Relaxed surfaces of Sr2Bi3O6 (Imm2)

Miller indices refer to the conventional cell with roughly a = 7.3 Å, b = 18.2 Å, c = 6.2 Å. A slab's termination, or an adsorbate's site, needn't be the most stable one. Unless it was free, the lattice is the bulk crystal's, which may come from another functional.

A (010) slab with H added as an adsorbate (12 Bi, 1 H, 24 O and 8 Sr atoms, net moment 1 μB), relaxed in r2SCAN with the first 22 atoms held:
45
Lattice="9.5357 0 0 1.5003 9.417 0 0 0 24.484" pbc="T T F"
Bi 2.029 0.687 7.116
Bi 4.494 2.812 7.109
O 0.596 1.804 8.07
O 3.635 4.391 8.106
O 6.088 6.851 8.094
O 8.82 9.226 8.082
Bi 3.858 6.676 8.339
Bi 6.721 8.907 8.253
Bi 7.816 2.007 8.385
Bi 0.882 4.535 8.507
O 5.439 2.198 8.894
O 4.015 9.075 8.907
O 1.472 6.473 9.17
O 8.446 4.235 9.256
Sr 6.909 5.855 10.212
Sr 9.648 8.282 10.212
O 8.231 1.462 10.332
O 1.578 3.777 10.342
O 4.303 6.186 10.312
O 7.035 8.526 10.278
Sr 1.277 1.291 10.443
Sr 4.087 3.633 10.502
Sr 4.83 8.351 11.497
Sr 2.078 5.956 11.635
O 2.299 8.498 11.649
O 3.526 1.454 11.658
Sr 8.863 3.592 11.745
O 6.317 3.844 11.728
O 8.965 6.183 11.716
Sr 6.129 1.163 11.774
O 0.68 1.811 12.788
O 9.151 8.916 12.769
O 3.536 4.243 12.87
O 6.226 7.042 13.181
Bi 1.699 9.272 13.498
Bi 3.027 2.119 13.582
Bi 8.586 6.931 13.594
Bi 5.635 4.217 13.666
O 5.254 2.15 13.893
O 1.439 6.645 13.936
O 4.243 9.129 13.867
O 8.17 4.435 13.986
H 8.51 4.103 14.821
Bi 5.257 7.719 14.958
Bi 2.695 5.935 15.425

A (010) slab (12 Bi, 24 O and 8 Sr atoms), relaxed in r2SCAN with the first 22 atoms held:
44
Lattice="9.5357 0 0 1.5003 9.417 0 0 0 24.484" pbc="T T F"
Bi 2.029 0.687 7.116
Bi 4.494 2.812 7.109
O 0.596 1.804 8.07
O 3.635 4.391 8.106
O 6.088 6.851 8.094
O 8.82 9.226 8.082
Bi 3.858 6.676 8.339
Bi 6.721 8.907 8.253
Bi 7.816 2.007 8.385
Bi 0.882 4.535 8.507
O 5.439 2.198 8.894
O 4.015 9.075 8.907
O 1.472 6.473 9.17
O 8.446 4.235 9.256
Sr 6.909 5.855 10.212
Sr 9.648 8.282 10.212
O 8.231 1.462 10.332
O 1.578 3.777 10.342
O 4.303 6.186 10.312
O 7.035 8.526 10.278
Sr 1.277 1.291 10.443
Sr 4.087 3.633 10.502
Sr 2.029 5.999 11.541
Sr 4.838 8.343 11.48
O 2.328 8.487 11.64
O 3.552 1.478 11.672
O 6.286 3.82 11.706
O 8.985 6.169 11.65
Sr 6.156 1.148 11.771
Sr 8.897 3.572 11.771
O 9.197 8.945 12.726
O 0.731 1.766 12.818
O 3.263 4.365 13.075
O 6.196 6.911 13.085
Bi 1.632 9.242 13.476
Bi 3.1 1.967 13.643
Bi 8.566 6.713 13.598
Bi 5.972 4.194 13.733
O 5.34 2.144 13.888
O 8.072 4.514 13.902
O 1.349 6.517 13.912
O 4.384 9.098 13.875
Bi 2.781 5.396 14.865
Bi 5.246 7.518 14.868

A (010) slab (12 Bi, 24 O and 8 Sr atoms), relaxed in HSE06+D4 with the first 22 atoms held:
44
Lattice="9.5357 0 0 1.5003 9.417 0 0 0 24.484" pbc="T T F"
Bi 2.029 0.687 7.116
Bi 4.494 2.812 7.109
O 0.596 1.804 8.07
O 3.635 4.391 8.106
O 6.088 6.851 8.094
O 8.82 9.226 8.082
Bi 3.858 6.676 8.339
Bi 6.721 8.907 8.253
Bi 7.816 2.007 8.385
Bi 0.882 4.535 8.507
O 5.439 2.198 8.894
O 4.015 9.075 8.907
O 1.472 6.473 9.17
O 8.446 4.235 9.256
Sr 6.909 5.855 10.212
Sr 9.648 8.282 10.212
O 8.231 1.462 10.332
O 1.578 3.777 10.342
O 4.303 6.186 10.312
O 7.035 8.526 10.278
Sr 1.277 1.291 10.443
Sr 4.087 3.633 10.502
Sr 4.836 8.343 11.448
Sr 2.032 5.999 11.51
O 3.554 1.475 11.642
O 8.99 6.171 11.624
O 2.334 8.485 11.618
Sr 8.903 3.568 11.743
O 6.283 3.826 11.674
Sr 6.167 1.132 11.752
O 9.216 8.949 12.703
O 0.715 1.75 12.79
O 3.274 4.367 13.016
O 6.201 6.908 13.031
Bi 1.635 9.242 13.433
Bi 3.128 1.955 13.599
Bi 8.584 6.696 13.557
Bi 5.971 4.207 13.673
O 5.343 2.168 13.834
O 8.055 4.521 13.847
O 4.445 9.115 13.838
O 1.339 6.476 13.873
Bi 2.808 5.394 14.788
Bi 5.257 7.503 14.797

A (010) slab with H added as an adsorbate (12 Bi, 1 H, 24 O and 8 Sr atoms, net moment 1 μB), relaxed in HSE06+D4 with the first 22 atoms held:
45
Lattice="9.5357 0 0 1.5003 9.417 0 0 0 24.484" pbc="T T F"
Bi 2.029 0.687 7.116
Bi 4.494 2.812 7.109
O 0.596 1.804 8.07
O 3.635 4.391 8.106
O 6.088 6.851 8.094
O 8.82 9.226 8.082
Bi 3.858 6.676 8.339
Bi 6.721 8.907 8.253
Bi 7.816 2.007 8.385
Bi 0.882 4.535 8.507
O 5.439 2.198 8.894
O 4.015 9.075 8.907
O 1.472 6.473 9.17
O 8.446 4.235 9.256
Sr 6.909 5.855 10.212
Sr 9.648 8.282 10.212
O 8.231 1.462 10.332
O 1.578 3.777 10.342
O 4.303 6.186 10.312
O 7.035 8.526 10.278
Sr 1.277 1.291 10.443
Sr 4.087 3.633 10.502
Sr 4.829 8.352 11.472
O 3.528 1.456 11.632
Sr 2.082 5.954 11.602
O 2.3 8.498 11.626
Sr 8.864 3.591 11.728
O 6.312 3.843 11.705
O 8.963 6.187 11.686
Sr 6.135 1.155 11.757
O 0.663 1.795 12.767
O 3.547 4.233 12.845
O 9.16 8.91 12.753
O 6.219 7.038 13.137
Bi 3.045 2.111 13.544
Bi 1.705 9.273 13.456
Bi 5.632 4.217 13.622
Bi 8.6 6.93 13.55
O 4.261 9.135 13.829
O 5.246 2.162 13.852
O 1.412 6.616 13.885
O 8.163 4.431 13.951
H 8.521 4.092 14.773
Bi 5.238 7.69 14.888
Bi 2.692 5.926 15.347
